Relaxed structures: Pm-3m YbIn(110) on Fm-3m CoSi2(110)

3 cells of YbIn(110) on 3 of CoSi2(110), with [1-11] along [1-1-2]; the film is strained by +0.3% and +0.3% in the plane and +0.0% along its normal. The learned potential PET-MAD placed the film on the substrate, for up to three pairs of terminations. DFT then relaxed up to 6 Å on each side of the interface, with the rest of the substrate held and the rest of the film rigid, and the same atoms of each slab alone.

The interface (21 Co, 15 In, 42 Si and 15 Yb atoms), relaxed in r2SCAN+rVV10:
93
Lattice="3.7533 5.3079 0 -7.5065 5.3079 0 0 0 38.4" pbc="T T F"
Co -0.004 0.003 6.906
Co -3.758 5.311 6.906
Co -0.005 5.311 6.906
Si -5.633 4.032 6.969
Si -1.88 4.032 6.969
Si 1.873 4.032 6.969
Si -5.633 6.587 6.975
Si -1.879 6.587 6.975
Si 1.874 6.587 6.975
Si 0 1.322 8.748
Si -3.753 3.993 8.749
Si 0 3.993 8.749
Si -3.753 6.63 8.748
Si 0 6.63 8.748
Si -3.753 9.3 8.749
Co -1.877 2.657 8.775
Co 1.876 2.657 8.775
Co -1.877 7.964 8.775
Co -0.002 0.001 10.616
Si -1.877 1.327 10.649
Co -3.755 5.309 10.616
Co -0.002 5.309 10.616
Si -5.63 6.635 10.649
Si -1.877 6.635 10.649
Si -5.63 3.986 10.65
Si -1.877 3.987 10.65
Si 1.876 3.987 10.65
Si 0 1.327 12.5
Co -1.877 2.654 12.5
Co 1.877 2.654 12.5
Si -3.753 3.981 12.5
Si 0 3.981 12.5
Si -3.753 6.635 12.5
Si 0 6.635 12.5
Co -1.877 7.962 12.5
Si -3.753 9.289 12.5
Si -1.876 1.329 14.374
Si -5.63 3.983 14.371
Si -1.87 3.978 14.38
Si 1.878 3.978 14.374
Co -3.752 5.307 14.385
Co 0.003 5.307 14.395
Co 3.753 5.307 14.396
Si -5.634 6.636 14.378
Si -1.874 6.631 14.37
Co -1.874 7.96 16.242
Si -0.013 1.289 16.288
Co 1.873 2.649 16.253
Co -1.868 2.655 16.255
Si -3.753 4.011 16.267
Si 0.019 4.015 16.287
Si -3.748 6.601 16.267
Si 0.016 6.615 16.27
Si -3.764 9.305 16.27
Si -1.856 4.029 18.016
Si -5.642 6.58 18.015
Si -1.848 1.367 18.121
Si 1.856 3.933 18.12
Si -1.885 6.666 18.074
Si -1.861 9.252 18.074
Co -0.008 5.348 18.226
Co -3.737 10.57 18.229
Co -3.749 5.304 18.284
Yb -3.546 2.858 20.099
Yb -3.953 7.742 20.104
In 0.009 2.638 20.157
In -5.848 5.008 20.506
In -1.649 5.588 20.502
Yb 1.877 5.299 20.598
In -3.744 5.298 22.864
Yb -1.868 7.952 23.044
Yb 0.638 0.97 23.08
Yb -0.615 4.33 23.079
In 1.189 7.061 23.098
In -4.919 8.856 23.101
In 0.005 2.647 25.693
Yb -3.123 3.532 25.693
Yb 1.882 5.301 25.693
In -1.246 6.186 25.693
Yb -4.374 7.07 25.693
In -2.497 9.724 25.693
Yb -0.619 4.414 28.324
Yb -6.874 6.184 28.324
Yb -1.87 7.953 28.324
In -2.491 1.762 28.609
In -3.742 5.301 28.609
In -4.993 8.839 28.609
In -0.011 2.641 30.996
In -1.262 6.18 30.996
In -2.513 9.718 30.996
Yb -3.135 3.525 31.349
Yb 1.869 5.294 31.349
Yb -4.387 7.063 31.349

The strained slab of Pm-3m YbIn(110) alone (15 In and 15 Yb atoms), relaxed in r2SCAN+rVV10:
30
Lattice="3.7533 5.3079 0 -7.5065 5.3079 0 0 0 25.6" pbc="T T F"
Yb -3.245 3.487 7.439
Yb 1.759 5.256 7.438
Yb -4.496 7.026 7.439
In -0.135 2.595 7.522
In -1.386 6.134 7.522
In -2.637 9.674 7.522
In -2.397 1.797 10.083
In -3.648 5.337 10.083
In -4.899 8.876 10.083
Yb -0.532 4.447 10.174
Yb -6.787 6.217 10.175
Yb -1.783 7.986 10.174
In 0.016 2.651 12.786
Yb -3.112 3.536 12.786
In -6.239 4.42 12.786
Yb 1.893 5.305 12.786
In -1.235 6.19 12.786
Yb -4.363 7.074 12.786
Yb -0.607 4.418 15.417
Yb -6.863 6.188 15.417
Yb -1.859 7.957 15.417
In -2.48 1.766 15.703
In -3.731 5.305 15.703
In -4.982 8.843 15.703
In 0.001 2.645 18.089
In -1.25 6.184 18.089
In -2.501 9.722 18.089
Yb -3.124 3.529 18.442
Yb 1.88 5.298 18.442
Yb -4.375 7.067 18.442
